Relaxed structures from a DFT study of the gas-phase protolysis RhH(CO)4 + HI → RhI(CO)4 + H2

They can include metastable forms and fragments. Learned potentials proposed many of the starting structures.

A free molecule (4 C, 1 I, 4 O and 1 Rh atoms, singlet), relaxed in ωB97X-D3(BJ):
10
pbc="F F F"
Rh -0.01 0.063 -0.065
C 0.204 -1.256 1.284
O 0.334 -2.045 2.09
C 1.307 -0.759 -1.305
O 2.051 -1.198 -2.039
C 0.555 1.574 1.097
O 0.871 2.461 1.727
C -1.948 -0.289 -0.329
O -3.054 -0.461 -0.509
I -0.309 1.91 -1.951
